Relaxed structures: YOI on BiTeBr

In the stack, the two sheets are strained by up to about 3% to share a cell.

The stack (Bi12Br12I24O24Te12Y24), relaxed in r2SCAN+rVV10:
108
Lattice="12.6194 0 0 -4.6123 14.8561 0 0 0 27.203" pbc="T T F"
Te -0.087 2.456 6.986
Te 4.118 2.454 6.989
Te 8.322 2.46 6.987
Te 1.912 6.164 6.98
Te 6.112 6.168 6.981
Te 10.327 6.169 6.98
Te -0.295 9.884 6.983
Te 3.903 9.886 6.98
Te 8.118 9.89 6.979
Te -2.497 13.602 6.988
Te 1.704 13.602 6.989
Te 5.913 13.609 6.983
Bi -0.201 7.426 8.747
Bi 3.999 7.424 8.746
Bi 8.211 7.423 8.737
Bi -2.406 11.142 8.748
Bi 6.004 11.14 8.74
Bi -0.002 0.001 8.755
Bi 4.204 0 8.763
Bi 1.999 3.713 8.758
Bi 6.203 3.71 8.753
Bi 10.414 3.712 8.751
Bi 1.798 11.14 8.755
Bi 3.799 14.854 8.755
Br 2.094 1.251 10.626
Br 6.298 1.263 10.621
Br 10.511 1.254 10.607
Br -0.091 4.96 10.604
Br 4.103 4.985 10.612
Br 8.324 4.981 10.583
Br -2.308 8.664 10.576
Br 1.892 8.691 10.602
Br 6.095 8.701 10.566
Br -0.323 12.393 10.615
Br 3.875 12.407 10.595
Br 8.083 12.382 10.589
I 8.531 0.783 14.223
I -0.266 2.036 14.222
I 3.551 3.255 14.229
I -1.439 5.753 14.232
I 2.403 6.969 14.225
I 1.254 10.694 14.22
I 5.095 11.922 14.241
I -3.711 13.186 14.25
I 0.098 14.409 14.224
I 7.359 4.491 14.253
I 6.231 8.203 14.271
I -2.58 9.475 14.26
Y 2.222 0.79 16.128
Y 6.041 2.026 16.128
Y 9.865 3.265 16.129
Y 1.069 4.502 16.127
Y 4.889 5.739 16.133
Y 8.712 6.979 16.138
Y -0.084 8.218 16.13
Y 3.736 9.455 16.131
Y 7.56 10.695 16.138
Y -1.237 11.934 16.131
Y 2.583 13.171 16.126
Y 6.407 14.409 16.13
O 0.31 0.173 17.191
O 6.619 0.169 17.221
O 4.133 1.408 17.191
O 10.442 1.409 17.223
O 1.645 2.647 17.223
O 7.954 2.644 17.191
O -0.843 3.885 17.188
O 5.465 3.882 17.226
O 2.978 5.121 17.191
O 9.29 5.121 17.226
O 0.492 6.36 17.22
O 6.8 6.358 17.198
O -1.995 7.599 17.194
O 4.311 7.597 17.226
O 1.826 8.836 17.189
O 8.136 8.837 17.231
O -0.659 10.075 17.223
O 5.646 10.075 17.195
O -3.148 11.315 17.197
O 3.159 11.313 17.221
O 0.675 12.551 17.189
O 6.983 12.553 17.227
O -1.813 13.79 17.225
O 4.494 13.789 17.189
Y 8.53 0.789 18.28
Y -0.266 2.028 18.281
Y 3.555 3.264 18.281
Y 7.377 4.501 18.282
Y -1.419 5.741 18.281
Y 2.402 6.979 18.281
Y 6.223 8.217 18.283
Y -2.571 9.457 18.283
Y 1.25 10.694 18.281
Y 5.07 11.932 18.281
Y -3.725 13.172 18.282
Y 0.097 14.408 18.281
I 2.221 0.789 20.182
I 6.043 2.026 20.183
I 9.866 3.264 20.181
I 1.067 4.503 20.181
I 4.889 5.741 20.183
I 8.713 6.978 20.182
I -0.085 8.216 20.181
I 3.736 9.455 20.182
I 7.559 10.693 20.183
I -1.237 11.931 20.182
I 2.584 13.169 20.182
I 6.406 14.407 20.182
